Relaxed point defects in Zn2SnGeN4 (I-4)

Each is one defect in a periodic cell, named by the atoms that it adds and removes. Nearby atoms may have rearranged, and its site needn't be the most stable one. Unless it was free, the lattice is the bulk crystal's, which may come from another functional.

Zn in place of one Sn atom (Ge10N40Sn9Zn21, charge -2), relaxed in r2SCAN:
80
Lattice="4.6466 0 9.166 -9.2932 4.6466 0 -4.6466 -9.2932 0" pbc="T T T"
Zn -9.3 -4.653 0.001
Zn -4.643 -4.645 0.002
Sn -11.618 -2.328 0.013
Zn -9.293 0.007 0
Zn -0.003 -0.003 0.006
N -5.872 -8.217 1.208
N -8.063 -5.72 1.209
N -3.427 -5.722 1.216
N -10.514 -3.578 1.211
N -5.874 -3.567 1.215
N -1.22 -3.568 1.212
N -8.069 -1.081 1.213
N -3.421 -1.068 1.209
N -5.875 1.073 1.206
N -8.062 3.572 1.205
Zn -4.628 -7.03 2.345
Ge -6.967 -4.652 2.295
Ge -11.657 -4.625 2.329
Ge -2.322 -4.644 2.291
Zn -9.305 -2.329 2.294
Zn -4.632 -2.316 2.29
Zn -0.014 -2.264 2.341
Ge -6.973 0.003 2.292
Ge -2.279 -0.027 2.328
Zn -4.648 2.321 2.293
N -3.417 -8.212 3.389
N -5.891 -5.745 3.368
N -1.248 -5.747 3.374
N -8.049 -3.55 3.376
N -3.396 -3.545 3.377
N -5.89 -1.099 3.371
N -1.225 -1.084 3.388
N -8.047 1.096 3.369
N -3.401 1.105 3.358
N -5.891 3.537 3.359
Zn -2.374 -7.018 4.566
Sn -9.306 -4.66 4.581
Sn -4.635 -4.659 4.583
Sn -0.012 -4.634 4.584
Zn -6.969 -2.323 4.583
Zn -2.27 -2.274 4.567
Sn -4.634 0.009 4.579
Zn 0.002 -0.002 4.584
Zn -2.272 2.273 4.597
Zn -7.022 2.369 4.598
N -1.095 -8.044 5.794
N -8.193 -5.901 5.787
N -3.541 -5.891 5.806
N -5.745 -3.404 5.793
N -1.105 -3.404 5.811
N -8.196 -1.244 5.792
N -3.549 -1.249 5.795
N 1.083 -1.231 5.779
N -5.747 1.247 5.788
N -1.081 1.227 5.775
Ge -4.669 -7.014 6.836
Ge 0.029 -2.286 6.839
Zn -2.263 0.016 6.819
Zn 2.269 -0.019 6.819
Ge -0.002 -6.973 6.872
Zn -6.967 -4.664 6.875
Zn -2.324 -4.65 6.875
Ge -4.645 -2.321 6.869
Zn -6.974 0.012 6.877
Ge -4.646 2.319 6.873
N -8.211 -3.424 7.95
N -3.568 1.214 7.949
N -5.712 -5.873 7.954
N -1.074 -5.875 7.961
N -3.573 -3.421 7.956
N 1.072 -3.426 7.96
N -5.727 -1.228 7.955
N -1.072 -1.228 7.957
N 1.077 1.223 7.953
N -5.719 3.426 7.951
Sn -2.328 -6.984 9.165
Sn -2.316 -2.318 9.156
Sn 2.323 -2.318 9.165
Zn 0.008 -0.002 9.16
Sn -2.325 2.328 9.159

Zn in place of one Sn atom (Ge10N40Sn9Zn21, charge -1, atomic moments summing to 0.8 μB), relaxed in r2SCAN:
80
Lattice="4.6466 0 9.166 -9.2932 4.6466 0 -4.6466 -9.2932 0" pbc="T T T"
Sn -6.969 -6.981 0.001
Sn -11.616 -2.332 0.005
Sn -2.323 -2.315 0.003
Zn -9.294 0.006 0.001
Zn -4.64 0.001 0.002
Zn -0.002 -0.003 0.003
N -5.868 -8.22 1.213
N -8.062 -5.723 1.212
N -3.431 -5.732 1.222
N -10.516 -3.579 1.212
N -5.868 -3.571 1.213
N -1.224 -3.573 1.212
N -8.073 -1.081 1.214
N -3.423 -1.069 1.212
N -5.876 1.074 1.209
N -8.065 3.566 1.201
Zn -4.643 -7.027 2.342
Ge -6.964 -4.655 2.296
Ge -11.642 -4.646 2.312
Ge -2.323 -4.644 2.297
Zn -9.299 -2.331 2.295
Zn -4.637 -2.316 2.294
Zn -0.014 -2.268 2.338
Ge -6.976 0.004 2.293
Ge -2.289 -0.024 2.324
Zn -4.648 2.319 2.291
N -3.404 -8.219 3.387
N -5.884 -5.753 3.376
N -1.253 -5.756 3.377
N -8.043 -3.553 3.374
N -3.393 -3.541 3.379
N -5.896 -1.099 3.37
N -1.215 -1.072 3.389
N -8.053 1.098 3.37
N -3.401 1.104 3.364
N -5.891 3.534 3.365
Zn -2.362 -7.018 4.574
Sn -9.296 -4.661 4.581
Sn -4.633 -4.653 4.589
Sn -0.01 -4.64 4.585
Zn -6.969 -2.324 4.584
Zn -2.276 -2.271 4.566
Sn -4.646 0.01 4.578
Zn -0.017 0.013 4.574
Zn -2.281 2.267 4.595
Zn -7.019 2.365 4.59
N -1.092 -8.048 5.793
N -8.186 -5.908 5.787
N -3.538 -5.896 5.803
N -5.745 -3.403 5.795
N -1.105 -3.396 5.802
N -8.196 -1.245 5.793
N -3.55 -1.243 5.791
N 1.092 -1.209 5.775
N -1.066 1.214 5.776
N -5.759 1.255 5.788
Ge -4.656 -7.011 6.846
Ge 0.004 -2.276 6.838
Zn -2.281 0.015 6.824
Zn 2.285 -0.009 6.834
Zn -6.965 -4.664 6.874
Zn -2.324 -4.648 6.876
Ge -9.292 -2.327 6.872
Ge -4.646 -2.319 6.87
Zn -6.975 0.01 6.874
Ge -4.648 2.32 6.872
N -8.212 -3.428 7.949
N 1.07 -3.41 7.946
N -3.571 1.213 7.946
N -5.723 3.428 7.949
N -5.71 -5.876 7.952
N -1.07 -5.872 7.96
N -3.572 -3.42 7.956
N -5.729 -1.223 7.955
N -1.08 -1.214 7.956
N 1.083 1.22 7.958
Zn -4.648 -4.656 9.164
Zn 0.004 -4.644 9.165
Sn -2.319 -2.318 9.162
Sn -2.324 2.322 9.156

Ge in place of one N atom (Ge11N39Sn10Zn20, charge +1), loosely relaxed in r2SCAN:
80
Lattice="4.6466 0 9.166 -9.2932 4.6466 0 -4.6466 -9.2932 0" pbc="T T T"
Zn -4.626 -4.62 0.005
Zn -0.002 0.004 0.013
Sn -6.882 -6.885 0.159
Zn -4.861 -0.327 0.312
N -3.424 -5.709 1.213
N -10.538 -3.572 1.207
N -1.208 -3.582 1.208
N -5.875 -3.539 1.191
N -8.092 -1.097 1.19
N -3.357 -1.116 1.236
N -5.896 1.066 1.205
N -8.08 3.553 1.223
N -5.776 -8.206 1.306
N -8.087 -5.641 1.258
Ge -11.629 -4.652 2.287
Ge -6.979 -4.577 2.306
Ge -2.318 -4.643 2.283
Zn -4.649 -2.355 2.303
Zn -9.333 -2.32 2.282
Zn -0.008 -2.329 2.298
Ge -7.02 -0.033 2.291
Ge -2.277 0.011 2.311
Zn -4.657 2.339 2.263
Zn -4.595 -6.941 2.35
N -5.901 -5.7 3.346
N -5.899 -1.113 3.34
N -3.437 1.088 3.305
N -3.379 -8.204 3.394
N -1.266 -5.748 3.376
N -8.062 -3.489 3.379
N -3.393 -3.53 3.356
N -1.246 -1.121 3.38
N -8.072 1.065 3.355
N -5.895 3.54 3.354
Zn -7.031 -6.94 4.467
Sn -9.29 -4.636 4.543
Sn -4.637 -0.024 4.546
Zn -6.94 2.256 4.51
Zn -2.346 -6.962 4.586
Sn -0.028 -4.651 4.591
Sn -4.671 -4.596 4.557
Zn -6.994 -2.289 4.588
Zn -2.318 -2.329 4.587
Sn -0.006 0 4.574
N 1.081 -1.355 5.684
N -1.223 1.263 5.662
N -1.127 -8.057 5.801
N -8.202 -5.893 5.752
N -3.601 -5.873 5.76
N -5.783 -3.378 5.777
N -1.128 -3.416 5.813
N -3.56 -1.268 5.778
N -8.227 -1.247 5.802
N -5.729 1.216 5.769
Zn 2.57 -0.36 6.637
Ge -4.857 -6.872 6.758
Zn -7.051 -4.591 6.844
Zn -2.314 -0.027 6.821
Ge -4.572 2.246 6.833
Ge -0.031 -6.958 6.896
Zn -2.361 -4.674 6.872
Ge 0.01 -2.358 6.855
Ge -4.678 -2.322 6.856
Zn -6.971 -0.012 6.86
N -5.845 -5.794 7.928
N -3.616 -3.448 7.922
N 1.096 -3.42 7.944
N -5.74 -1.227 7.948
N -1.083 -1.246 7.943
Ge 1.132 0.912 7.882
N -3.524 1.156 7.93
N -1.077 -5.826 7.97
N -8.256 -3.407 7.963
N -5.602 3.326 7.953
Sn -2.39 -2.365 9.134
Sn 2.37 -2.347 9.139
Zn -4.655 -0.012 9.147
Zn -4.685 -4.662 9.153
Sn -6.987 -2.322 9.163
Sn -2.359 2.322 9.151

Ge in place of one N atom (Ge11N39Sn10Zn20, charge +3), loosely relaxed in r2SCAN:
80
Lattice="4.6466 0 9.166 -9.2932 4.6466 0 -4.6466 -9.2932 0" pbc="T T T"
Zn -4.658 -9.253 0.001
Zn -4.668 -4.691 0.01
Sn -7.003 -2.344 0.033
Zn -9.311 -4.567 0.059
Zn -4.74 -0.144 0.594
N -5.977 -8.17 1.093
N -8.103 -5.688 1.227
N -3.428 -5.72 1.192
N -5.862 -3.575 1.198
N -1.206 -3.583 1.216
N -10.547 -3.533 1.225
N -8.073 -1.053 1.205
N -5.932 1.151 1.25
N -8.104 3.593 1.221
N -3.347 -1.181 1.296
Zn -4.699 -6.95 2.187
Ge -2.327 -4.663 2.271
Ge -11.638 -4.618 2.275
Ge -6.973 -4.64 2.268
Zn -4.663 -2.39 2.328
Zn -9.309 -2.315 2.271
Zn -0.014 -2.319 2.285
Ge -7.032 0.021 2.322
Ge -2.291 0.032 2.269
Zn -4.67 2.395 2.303
N -3.433 -8.139 3.331
N -5.888 -5.754 3.348
N -1.263 -5.774 3.338
N -8.022 -3.51 3.344
N -5.901 -1.088 3.328
N -3.387 -3.55 3.351
N -1.245 -1.06 3.374
N -8.078 1.123 3.396
N -3.409 1.089 3.35
N -5.929 3.588 3.391
Zn -7.134 -6.835 4.402
Sn -9.268 -4.598 4.53
Sn -4.664 -4.607 4.542
Zn -2.336 -2.317 4.539
Sn -9.311 -0.06 4.536
Sn 0.022 0.034 4.514
Zn -2.35 -6.95 4.556
Zn -6.967 -2.305 4.574
Sn -4.656 -0.023 4.557
Zn -6.929 2.296 4.554
N -3.519 -5.8 5.739
N -1.131 -3.447 5.707
N -1.108 -8.021 5.774
N -8.187 -5.89 5.767
N -5.749 -3.379 5.772
N -8.202 -1.25 5.776
N -3.547 -1.259 5.763
N 1.028 -1.256 5.848
N -5.735 1.237 5.776
N -0.67 1.074 6.248
Zn 2.739 -0.203 6.729
Zn -7.015 -4.576 6.835
Ge -0.021 -2.561 6.832
Zn -6.942 -0.046 6.844
Ge -4.59 2.261 6.842
Ge -0.006 -6.936 6.883
Zn -2.309 -4.612 6.863
Ge -4.649 -2.327 6.864
Zn -2.423 -0.055 6.88
Ge -4.504 -6.634 7.044
Ge 0.401 -0.033 7.407
N -1.097 -5.847 7.935
N 1.102 -3.498 7.946
N -8.243 -3.409 7.939
N -3.56 -3.413 7.945
N -1.063 -1.321 7.882
N -5.71 -1.226 7.943
N -3.526 1.199 7.943
N -5.799 -5.72 7.988
N -5.631 3.326 7.984
Sn -2.505 -6.917 9.018
Sn -6.981 -2.312 9.142
Sn -2.36 2.384 9.148
Sn 2.344 -2.384 9.153
Zn -4.655 -0.005 9.157

Ge in place of one N atom (Ge11N39Sn10Zn20, charge +5), loosely relaxed in r2SCAN:
80
Lattice="4.6466 0 9.166 -9.2932 4.6466 0 -4.6466 -9.2932 0" pbc="T T T"
Zn -13.89 -4.649 0.014
Zn -9.258 -4.567 0.038
Zn -4.638 -4.65 0.012
Zn -9.305 -0.003 0.001
Sn -7.007 2.344 0.027
Sn -6.875 -6.914 0.088
Sn -7.014 -2.298 0.061
Zn -4.753 -0.14 0.567
N -5.849 -8.244 1.213
N -8.079 -5.718 1.21
N -3.417 -5.702 1.202
N -5.857 -3.56 1.186
N -1.187 -3.575 1.22
N -10.5 -3.539 1.212
N -8.086 -1.031 1.233
N -8.064 3.585 1.247
N -3.334 -1.142 1.258
N -5.924 1.143 1.294
Zn -4.601 -6.927 2.277
Ge -11.582 -4.62 2.267
Ge -6.951 -4.622 2.28
Ge -2.3 -4.644 2.277
Zn -4.646 -2.355 2.307
Zn -9.306 -2.299 2.295
Ge -2.285 -0.012 2.319
Zn -9.283 2.307 2.286
Zn -4.637 2.364 2.32
Ge -7.028 0.015 2.353
N -3.367 -8.149 3.343
N -8.012 -3.509 3.339
N -3.355 -3.503 3.337
N -5.892 -1.097 3.346
N -5.872 -5.745 3.357
N -1.251 -5.742 3.372
N -1.227 -1.119 3.384
N -8.069 1.132 3.431
N -3.386 1.081 3.369
N -5.883 3.592 3.391
Sn 0.047 0.008 4.447
Zn -7.08 -6.878 4.452
Sn -9.231 -4.604 4.541
Sn -4.649 -4.532 4.493
Zn -6.819 2.245 4.472
Zn -2.31 -6.951 4.564
Sn -0.015 -4.67 4.589
Zn -6.964 -2.297 4.585
Zn -2.313 -2.318 4.587
Sn -4.652 -0.023 4.57
N -3.533 -5.805 5.741
N -8.156 -5.884 5.791
N -10.372 -3.372 5.769
N -5.748 -3.395 5.793
N -1.093 -3.387 5.787
N -3.56 -1.275 5.768
N -8.193 -1.243 5.797
N -5.73 1.254 5.792
N 0.992 -1.018 6.038
N -0.925 1.143 5.988
Ge -4.87 -6.548 6.681
Zn 2.748 -0.19 6.71
Zn -2.32 -4.595 6.889
Zn -7.034 -4.542 6.855
Ge 0.005 -2.453 6.902
Ge -9.273 -2.311 6.873
Ge -4.658 -2.322 6.878
Zn -2.516 -0.056 6.883
Zn -6.939 -0.032 6.856
Ge -4.588 2.29 6.858
Ge 0.228 0.238 7.337
N -1.12 -5.875 7.92
N -5.709 -1.214 7.949
N -5.754 -5.773 8.027
N 1.107 -3.467 7.956
N -8.234 -3.398 7.973
N -3.535 -3.385 7.952
N -1.019 -1.18 7.957
N -3.54 1.217 7.964
N -5.636 3.364 7.993
Sn 2.372 -2.377 9.16
Sn -6.957 -2.3 9.165

Ge in place of one N atom (Ge11N39Sn10Zn20, charge -1), loosely relaxed in r2SCAN:
80
Lattice="4.6466 0 9.166 -9.2932 4.6466 0 -4.6466 -9.2932 0" pbc="T T T"
Zn -4.638 -9.277 0.02
Zn -4.594 -4.596 0.004
Sn -11.618 -2.312 0.01
Sn -6.873 -6.904 0.082
Zn -4.83 -0.203 0.264
N -8.06 -5.656 1.246
N -3.405 -5.699 1.227
N -10.529 -3.57 1.218
N -1.206 -3.554 1.2
N -5.857 -3.546 1.202
N -8.101 -1.099 1.206
N -8.056 3.559 1.214
N -5.772 -8.195 1.307
N -3.373 -1.14 1.314
N -5.955 1.075 1.292
Zn -4.636 2.322 2.242
Ge -11.62 -4.654 2.298
Ge -6.96 -4.596 2.293
Ge -2.302 -4.62 2.291
Zn -9.325 -2.318 2.295
Zn -4.649 -2.335 2.31
Zn 0.003 -2.311 2.302
Ge -7.04 -0.024 2.321
Ge -2.279 0.01 2.309
Zn -4.591 -6.944 2.354
N -3.423 1.097 3.325
N -3.364 -8.199 3.408
N -5.889 -5.703 3.355
N -1.252 -5.735 3.378
N -8.03 -3.494 3.36
N -3.378 -3.521 3.363
N -5.908 -1.104 3.365
N -1.221 -1.095 3.398
N -8.088 1.082 3.389
N -5.876 3.541 3.357
Zn -7.012 -6.942 4.491
Sn -9.256 -4.636 4.53
Sn -4.666 -4.573 4.549
Zn -6.945 2.283 4.536
Zn -2.328 -6.955 4.614
Sn -0.033 -4.635 4.615
Zn -6.997 -2.282 4.593
Zn -2.307 -2.312 4.588
Sn -4.634 -0.012 4.553
Sn 0.015 0.013 4.615
N -3.588 -5.818 5.727
N -10.315 -3.374 5.739
N 1.097 -1.341 5.721
N -1.204 1.282 5.682
N -8.187 -5.884 5.761
N -5.78 -3.361 5.78
N -1.13 -3.403 5.823
N -3.557 -1.256 5.786
N -8.188 -1.209 5.81
N -5.712 1.239 5.776
Zn 2.557 -0.182 6.697
Ge -4.764 -6.869 6.77
Ge 0.001 -6.934 6.886
Zn -2.352 -4.667 6.882
Zn -7.035 -4.588 6.856
Ge -4.668 -2.317 6.867
Ge -0.002 -2.332 6.882
Zn -6.955 0.027 6.875
Zn -2.288 -0.019 6.856
Ge -4.571 2.276 6.852
N -5.829 -5.784 7.915
N -3.632 -3.457 7.939
N -3.519 1.175 7.941
N -1.016 -5.786 7.966
N -8.236 -3.389 7.969
N 1.12 -3.385 7.956
N -1.145 -1.304 7.964
N -5.728 -1.214 7.958
Ge 1.053 0.921 7.951
N -5.601 3.364 7.952
Zn -4.68 -4.681 9.161
Sn -2.39 -2.379 9.157
Sn 2.356 -2.272 9.159
Zn -4.644 0.009 9.162
Sn -2.305 2.311 9.154

Ge in place of one N atom (Ge11N39Sn10Zn20, charge +2, atomic moments summing to 0.7 μB), loosely relaxed in r2SCAN:
80
Lattice="4.6466 0 9.166 -9.2932 4.6466 0 -4.6466 -9.2932 0" pbc="T T T"
Zn -4.627 -4.624 0.004
Zn -9.279 4.64 0.016
Sn -6.812 -6.896 0.188
Zn -4.868 -0.31 0.33
N -8.081 -5.672 1.233
N -3.423 -5.712 1.209
N -10.528 -3.578 1.204
N -1.202 -3.587 1.213
N -5.876 -3.543 1.182
N -8.096 -1.083 1.203
N -3.358 -1.114 1.217
N -5.904 1.072 1.219
N -8.073 3.549 1.225
N -5.759 -8.231 1.321
Ge -11.62 -4.655 2.284
Ge -6.976 -4.589 2.292
Ge -2.317 -4.647 2.283
Zn -4.655 -2.353 2.298
Zn -9.333 -2.318 2.282
Zn -0.005 -2.334 2.296
Ge -7.025 -0.022 2.311
Ge -2.284 -0.002 2.317
Zn -4.661 2.336 2.267
Zn -4.579 -6.941 2.355
N -5.9 -5.708 3.339
N -3.392 -3.525 3.348
N -5.9 -1.114 3.341
N -3.444 1.08 3.301
N -3.372 -8.207 3.393
N -1.265 -5.747 3.379
N -8.054 -3.495 3.363
N -1.249 -1.135 3.378
N -8.072 1.084 3.384
N -5.894 3.541 3.362
Zn -7.052 -6.936 4.448
Sn -9.278 -4.635 4.534
Sn -4.673 -4.588 4.543
Zn -6.947 2.281 4.532
Zn -2.342 -6.961 4.582
Sn -0.032 -4.652 4.598
Zn -6.988 -2.296 4.582
Zn -2.326 -2.329 4.59
Sn -4.647 -0.021 4.551
Sn -0.019 0.006 4.551
N -1.253 1.249 5.636
N -1.125 -8.057 5.799
N -8.2 -5.889 5.757
N -3.605 -5.879 5.755
N -5.781 -3.386 5.779
N -1.125 -3.406 5.816
N -8.224 -1.256 5.795
N -3.566 -1.267 5.775
N 1.074 -1.288 5.752
N -5.738 1.229 5.773
Zn 2.609 -0.348 6.625
Ge -4.899 -6.873 6.69
Zn -7.044 -4.592 6.844
Zn -2.336 -0.028 6.821
Ge -4.577 2.253 6.835
Ge -0.016 -6.968 6.89
Zn -2.366 -4.669 6.872
Ge -0.003 -2.358 6.878
Ge -4.678 -2.322 6.855
Zn -6.969 -0.02 6.857
N -5.817 -5.823 7.927
N -3.607 -3.44 7.924
N 1.092 -3.428 7.942
N -5.738 -1.228 7.945
Ge 1.088 0.936 7.873
N -3.535 1.164 7.932
N -1.082 -5.84 7.956
N -8.25 -3.414 7.966
N -1.079 -1.221 7.952
N -5.62 3.339 7.961
Zn -4.675 -4.66 9.147
Sn -2.396 -2.351 9.147
Sn 2.372 -2.368 9.143
Zn -4.657 -0.015 9.147
Sn -6.978 -2.324 9.164
Sn -2.36 2.315 9.154

Ge in place of one N atom (Ge11N39Sn10Zn20, charge +4, atomic moments summing to 0.7 μB), loosely relaxed in r2SCAN:
80
Lattice="4.6466 0 9.166 -9.2932 4.6466 0 -4.6466 -9.2932 0" pbc="T T T"
Zn -4.631 -9.258 0.021
Zn -4.652 -4.668 0.02
Zn -9.299 0.002 0.002
Sn -7.003 2.373 0.012
Zn -9.27 -4.562 0.059
Sn -7.001 -2.317 0.056
Zn -4.716 -0.1 0.584
N -5.918 -8.185 1.154
N -8.082 -5.7 1.226
N -3.415 -5.703 1.201
N -5.853 -3.563 1.202
N -1.191 -3.569 1.222
N -10.513 -3.531 1.223
N -8.072 -1.033 1.223
N -8.078 3.6 1.238
N -3.337 -1.15 1.28
N -5.919 1.161 1.279
Zn -4.651 -6.929 2.228
Ge -11.599 -4.613 2.278
Ge -6.953 -4.636 2.28
Ge -2.308 -4.646 2.276
Zn -4.652 -2.361 2.322
Zn -9.295 -2.304 2.287
Ge -7.022 0.029 2.341
Ge -2.28 0.026 2.297
Zn -9.29 2.328 2.29
Zn -4.639 2.388 2.331
N -3.393 -8.133 3.335
N -8.007 -3.508 3.348
N -3.367 -3.52 3.347
N -5.892 -1.083 3.342
N -1.248 -5.753 3.352
N -5.873 -5.749 3.365
N -1.233 -1.081 3.381
N -8.067 1.138 3.418
N -3.385 1.094 3.376
N -5.901 3.595 3.403
Zn -7.079 -6.861 4.463
Sn -9.241 -4.597 4.545
Sn -4.653 -4.563 4.522
Sn 0.038 0.034 4.473
Zn -6.885 2.291 4.535
Zn -2.319 -6.943 4.557
Zn -6.955 -2.298 4.583
Zn -2.324 -2.308 4.566
Sn -9.3 -0.041 4.561
Sn -4.655 -0.009 4.569
N -3.501 -5.784 5.735
N -1.105 -3.414 5.738
N -1.088 -8.012 5.775
N -8.164 -5.881 5.792
N -5.743 -3.386 5.792
N -3.558 -1.261 5.766
N -8.188 -1.244 5.788
N -5.733 1.256 5.794
N 1.021 -1.133 5.947
N -0.798 1.128 6.112
Zn 2.735 -0.183 6.72
Ge 0.015 -6.94 6.885
Ge -4.639 -6.599 6.882
Zn -7.015 -4.556 6.853
Zn -2.298 -4.592 6.88
Ge -0.005 -2.515 6.868
Ge -4.648 -2.322 6.878
Zn -6.936 -0.037 6.857
Zn -2.489 -0.048 6.882
Ge -4.592 2.29 6.859
Ge 0.279 0.091 7.371
N -1.092 -5.848 7.933
N -1.058 -1.265 7.9
N -5.765 -5.741 8.015
N 1.107 -3.481 7.958
N -8.23 -3.4 7.963
N -3.538 -3.396 7.953
N -5.702 -1.216 7.952
N -3.533 1.222 7.961
N -5.641 3.364 7.995
Sn -2.394 -6.929 9.102
Sn 2.359 -2.372 9.161
Sn -6.962 -2.301 9.161

Ge in place of one Zn atom (Ge11N40Sn10Zn19, charge +2), relaxed in r2SCAN:
80
Lattice="4.6466 0 9.166 -9.2932 4.6466 0 -4.6466 -9.2932 0" pbc="T T T"
Sn -11.589 -2.304 0.019
Sn -6.97 -2.322 0
Sn -2.347 -2.343 0.026
Zn -4.657 0.005 0.002
N -5.807 -8.293 1.122
N -8.131 3.642 1.119
N -8.053 -5.739 1.22
N -3.417 -5.716 1.206
N -10.507 -3.577 1.204
N -5.865 -3.569 1.208
N -1.222 -3.576 1.208
N -8.07 -1.072 1.209
N -3.428 -1.069 1.21
N -5.883 1.092 1.222
Zn -4.621 -6.937 2.303
Ge -11.613 -4.608 2.293
Ge -6.957 -4.646 2.289
Ge -2.319 -4.648 2.304
Zn -0.02 -2.36 2.312
Zn -9.277 -2.315 2.294
Zn -4.658 -2.326 2.302
Ge -6.977 -0.002 2.295
Ge -2.325 -0.04 2.303
Zn -4.645 2.322 2.288
N -3.373 1.103 3.349
N -5.922 3.543 3.338
N -3.414 -8.188 3.363
N -5.885 -5.762 3.357
N -1.24 -5.753 3.374
N -8.042 -3.552 3.364
N -3.398 -3.544 3.373
N -5.894 -1.089 3.376
N -1.226 -1.108 3.366
N -8.049 1.107 3.372
Zn -6.955 -6.972 4.579
Zn -2.326 -6.962 4.582
Sn -9.3 -4.651 4.553
Sn -4.644 -4.65 4.581
Zn -6.964 -2.33 4.578
Zn -2.322 -2.329 4.591
Sn -9.287 -0.008 4.595
Sn -4.641 0.011 4.58
Sn 0.002 0.001 4.595
Zn -6.978 2.329 4.582
N -1.103 -8.065 5.792
N -8.194 -5.882 5.785
N -3.543 -5.894 5.798
N -5.757 -3.41 5.801
N -1.087 -3.396 5.798
N -8.188 -1.276 5.817
N -3.553 -1.247 5.789
N 1.116 -1.239 5.807
N -1.104 1.245 5.801
N -5.743 1.275 5.806
Zn -6.938 -4.676 6.849
Ge -4.644 -6.972 6.867
Ge -0.034 -6.97 6.861
Zn -2.325 -4.63 6.867
Ge -4.643 -2.333 6.867
Ge 0.001 -2.314 6.877
Zn -6.966 0 6.872
Zn -2.32 -0.021 6.87
Zn 2.297 0.023 6.856
Ge -4.609 2.317 6.859
N 1.098 -3.413 7.942
N -5.735 -1.236 7.939
N -5.717 -5.873 7.958
N -1.065 -5.865 7.954
N -8.282 -3.493 8.037
N -3.569 -3.425 7.954
N -1.071 -1.22 7.96
N -3.577 1.214 7.951
N 1.076 1.22 7.958
N -5.648 3.481 8.04
Sn -2.336 -6.947 9.138
Sn -2.305 2.294 9.138
Zn -4.63 -4.652 9.163
Zn 0.007 -4.633 9.165
Zn -4.651 -0.013 9.165
Ge -4.646 4.645 9.161

Sn in place of one N atom (Ge10N39Sn11Zn20, charge +1), loosely relaxed in r2SCAN:
80
Lattice="4.6466 0 9.166 -9.2932 4.6466 0 -4.6466 -9.2932 0" pbc="T T T"
Zn -4.64 -9.287 0.013
Sn -6.853 -6.855 0.204
Zn -4.946 -0.424 0.468
N -3.419 -5.701 1.209
N -10.54 -3.566 1.204
N -1.204 -3.579 1.201
N -5.871 -3.527 1.177
N -8.101 -1.1 1.183
N -5.92 1.073 1.224
N -8.078 3.552 1.226
N -5.746 -8.204 1.326
N -8.087 -5.61 1.269
N -3.34 -1.134 1.254
Zn -4.655 2.347 2.248
Ge -11.626 -4.649 2.283
Ge -6.973 -4.551 2.307
Ge -2.313 -4.637 2.279
Zn -4.643 -2.374 2.318
Zn -9.344 -2.312 2.283
Zn -0.012 -2.326 2.295
Ge -7.05 -0.03 2.3
Ge -2.266 0.014 2.31
Zn -4.576 -6.931 2.359
N -5.896 -5.685 3.335
N -5.904 -1.108 3.329
N -3.444 1.089 3.283
N -5.889 3.544 3.347
N -3.371 -8.203 3.397
N -1.272 -5.743 3.38
N -8.054 -3.462 3.374
N -3.387 -3.531 3.358
N -1.246 -1.123 3.38
N -8.093 1.063 3.362
Zn -7.041 -6.93 4.432
Sn -9.273 -4.628 4.52
Sn -4.633 -0.023 4.532
Zn -6.933 2.245 4.484
Zn -2.346 -6.965 4.594
Sn -4.669 -4.588 4.555
Sn -0.045 -4.645 4.603
Zn -6.999 -2.27 4.593
Zn -2.316 -2.327 4.587
Sn -0.006 0.001 4.565
N -1.252 1.266 5.622
N -8.194 -5.889 5.736
N 1.081 -1.377 5.653
N -1.109 -8.063 5.786
N -3.615 -5.872 5.755
N -5.787 -3.368 5.767
N -1.142 -3.413 5.826
N -3.562 -1.265 5.771
N -8.231 -1.236 5.806
N -5.718 1.219 5.757
Zn 2.656 -0.435 6.557
Ge -4.905 -6.85 6.731
Zn -7.063 -4.574 6.832
Ge -4.684 -2.316 6.848
Zn -6.964 -0.005 6.85
Zn -2.311 -0.031 6.811
Ge -4.542 2.232 6.821
Ge -0.034 -6.957 6.894
Zn -2.372 -4.685 6.877
Ge 0.015 -2.361 6.851
N -5.87 -5.768 7.921
N -3.628 -3.45 7.911
N 1.108 -3.414 7.937
N -5.742 -1.222 7.941
Sn 1.096 0.777 7.912
N -3.506 1.142 7.926
N -5.557 3.306 7.95
N -1.074 -5.821 7.972
N -8.258 -3.4 7.96
N -1.068 -1.236 7.958
Sn -2.407 -2.372 9.121
Sn 2.384 -2.338 9.127
Zn -4.657 -0.009 9.14
Sn -2.36 2.327 9.147
Zn -4.691 -4.661 9.15
Zn 0.032 -4.61 9.163
Sn -6.988 -2.317 9.159
